Relaxed point defects in Cd2InSbO6 (R3)

Each is one defect in a periodic cell, named by the atoms that it adds and removes. Nearby atoms may have rearranged, and its site needn't be the most stable one. Unless it was free, the lattice is the bulk crystal's, which may come from another functional.

One interstitial He atom (Cd4HeIn2O12Sb2), relaxed in r2SCAN with the lattice free:
21
Lattice="2.751 4.7648 0 2.751 -4.7648 -0.0001 -0.0002 6.3532 -10.0778" pbc="T T T"
Cd 2.727 4.756 -9.627
O 3.911 3.113 -8.741
O 0.712 4.552 -8.741
O 3.558 6.603 -8.741
In 2.727 1.58 -7.861
Sb 2.727 7.933 -7.469
O 1.697 2.965 -6.459
O 4.793 4.76 -6.459
O 1.691 6.543 -6.459
Cd 2.727 4.756 -5.566
He 2.727 -1.597 -4.941
Cd 2.727 1.58 -4.631
O 3.899 -0.031 -3.617
O 0.746 1.37 -3.617
O 3.536 3.4 -3.617
In 2.727 -1.597 -2.703
Sb 2.727 4.756 -2.355
O 1.667 -0.236 -1.326
O 4.83 1.569 -1.326
O 1.685 3.405 -1.326
Cd 2.727 1.58 -0.567
